Relaxed structures from a DFT study of BC adsorbed on Al/Co-terminated CoAl(110)

They can include metastable forms and reference structures, such as a clean host or a free molecule. Learned potentials proposed many of the starting structures, and made any amorphous part.

A slab (Al32BCCo32), relaxed in rev-vdW-DF2 with the first 32 atoms held:
66
Lattice="9.8332 0 0 -3.2777 9.2708 0 0 0 20" pbc="T T F"
Al 0 0 6
Co 2.458 0 6
Al 4.917 0 6
Co 7.375 0 6
Co -0.819 2.318 6
Al 1.639 2.318 6
Co 4.097 2.318 6
Al 6.555 2.318 6
Al -1.639 4.635 6
Co 0.819 4.635 6
Al 3.278 4.635 6
Co 5.736 4.635 6
Co -2.458 6.953 6
Al 0 6.953 6
Co 2.458 6.953 6
Al 4.917 6.953 6
Co 0.819 1.159 8.007
Al 3.278 1.159 8.007
Co 5.736 1.159 8.007
Al 8.194 1.159 8.007
Al 0 3.477 8.007
Co 2.458 3.477 8.007
Al 4.917 3.477 8.007
Co 7.375 3.477 8.007
Co -0.819 5.794 8.007
Al 1.639 5.794 8.007
Co 4.097 5.794 8.007
Al 6.555 5.794 8.007
Al -1.639 8.112 8.007
Co 0.819 8.112 8.007
Al 3.278 8.112 8.007
Co 5.736 8.112 8.007
Co 2.464 0 10.009
Al 4.915 0.004 10.029
Co 7.365 0 10.015
Al 1.633 2.306 9.99
Co 4.103 2.315 10.011
Al 6.553 2.302 9.998
Co 9.003 2.319 9.997
Co 0.818 4.643 9.985
Al 3.272 4.643 10.011
Co 5.761 4.627 10.041
Al -1.619 4.655 9.98
Al 4.923 6.948 10.014
Co 7.37 6.94 10.027
Al 0.002 6.964 10.014
Co 2.458 6.962 10.007
Al -3.274 9.263 10.021
Co 0.833 1.167 11.935
Co 2.377 3.456 11.903
Co 7.45 3.462 11.908
Co -0.824 5.809 11.914
Co 4.042 5.864 11.933
Co 5.735 8.081 11.944
Co 5.799 1.233 12.035
Co 0.818 8.12 11.952
Al 0.011 3.462 12.095
Al 4.712 3.528 12.103
Al 1.616 5.793 12.132
Al 8.236 1.123 12.159
Al 3.293 1.169 12.169
Al -1.649 8.121 12.155
Al 3.269 8.158 12.162
Al 6.522 5.783 12.355
B 6.291 2.594 13.302
C 6.335 4.068 13.352

A slab (Al32BCCo32), relaxed in rev-vdW-DF2 with the first 32 atoms held:
66
Lattice="9.8332 0 0 -3.2777 9.2708 0 0 0 20" pbc="T T F"
Al 0 0 6
Co 2.458 0 6
Al 4.917 0 6
Co 7.375 0 6
Co -0.819 2.318 6
Al 1.639 2.318 6
Co 4.097 2.318 6
Al 6.555 2.318 6
Al -1.639 4.635 6
Co 0.819 4.635 6
Al 3.278 4.635 6
Co 5.736 4.635 6
Co -2.458 6.953 6
Al 0 6.953 6
Co 2.458 6.953 6
Al 4.917 6.953 6
Co 0.819 1.159 8.007
Al 3.278 1.159 8.007
Co 5.736 1.159 8.007
Al 8.194 1.159 8.007
Al 0 3.477 8.007
Co 2.458 3.477 8.007
Al 4.917 3.477 8.007
Co 7.375 3.477 8.007
Co -0.819 5.794 8.007
Al 1.639 5.794 8.007
Co 4.097 5.794 8.007
Al 6.555 5.794 8.007
Al -1.639 8.112 8.007
Co 0.819 8.112 8.007
Al 3.278 8.112 8.007
Co 5.736 8.112 8.007
Al 0.003 0.002 10.032
Co 2.457 0 10.001
Co 7.369 0.004 10.014
Co -0.817 2.324 9.996
Al 1.646 2.322 10.01
Co 4.119 2.303 10.013
Al 6.554 2.325 10.029
Al -1.636 4.647 10.003
Co 0.82 4.635 9.991
Al 3.276 4.628 10.011
Co 5.735 4.637 10.001
Al -0.01 6.946 10.003
Co 2.453 6.949 9.996
Al 4.916 6.95 10.032
Co 7.359 6.964 10.001
Al 1.631 9.269 10.029
Co 0.862 1.183 11.94
Co 2.467 3.47 11.935
Co 7.389 3.542 11.925
Co 4.088 5.746 11.941
Co -0.828 5.801 11.933
Co 0.762 8.077 11.925
Co 5.725 1.166 12.046
Co 5.775 8.084 12.028
Al 3.277 1.165 12.13
Al 8.282 1.287 12.072
Al 0.025 3.511 12.149
Al 4.911 3.475 12.13
Al 1.615 5.759 12.149
Al 6.562 5.801 12.144
Al 3.186 7.987 12.072
Al -1.643 8.104 12.144
C 6.812 0.398 13.266
B 4.718 8.832 13.39

A slab (Al32BCCo32), relaxed in rev-vdW-DF2 with the first 32 atoms held:
66
Lattice="9.8332 0 0 -3.2777 9.2708 0 0 0 20" pbc="T T F"
Al 0 0 6
Co 2.458 0 6
Al 4.917 0 6
Co 7.375 0 6
Co -0.819 2.318 6
Al 1.639 2.318 6
Co 4.097 2.318 6
Al 6.555 2.318 6
Al -1.639 4.635 6
Co 0.819 4.635 6
Al 3.278 4.635 6
Co 5.736 4.635 6
Co -2.458 6.953 6
Al 0 6.953 6
Co 2.458 6.953 6
Al 4.917 6.953 6
Co 0.819 1.159 8.007
Al 3.278 1.159 8.007
Co 5.736 1.159 8.007
Al 8.194 1.159 8.007
Al 0 3.477 8.007
Co 2.458 3.477 8.007
Al 4.917 3.477 8.007
Co 7.375 3.477 8.007
Co -0.819 5.794 8.007
Al 1.639 5.794 8.007
Co 4.097 5.794 8.007
Al 6.555 5.794 8.007
Al -1.639 8.112 8.007
Co 0.819 8.112 8.007
Al 3.278 8.112 8.007
Co 5.736 8.112 8.007
Co 2.47 -0.001 10.001
Al 4.923 0.002 10.041
Co 7.36 0.004 10.019
Al 1.627 2.305 9.976
Co 4.099 2.303 9.995
Al 6.557 2.31 9.996
Co 9 2.329 10.002
Co 0.815 4.643 9.989
Al 3.264 4.647 10.019
Co 5.751 4.62 10.026
Al -1.627 4.654 10.002
Al 4.924 6.946 10.025
Co 7.375 6.947 10.017
Al 0.01 6.963 10.013
Co 2.474 6.957 10.022
Al -3.271 9.269 10.013
Co 0.842 1.179 11.929
Co 2.337 3.422 11.896
Co -0.788 5.815 11.924
Co 5.745 8.115 11.933
Al 4.64 3.488 12.034
Co 7.415 3.452 11.97
Co 4.105 5.832 11.984
Co 0.834 8.105 11.956
Al 8.273 1.119 12.126
Co 5.826 1.28 12.07
Al -0.017 3.471 12.122
Al 1.652 5.777 12.137
Al -1.632 8.138 12.143
Al 3.282 1.138 12.157
Al 6.585 5.85 12.211
Al 3.285 8.148 12.157
C 6.134 2.694 13.21
B 6.186 4.146 13.411
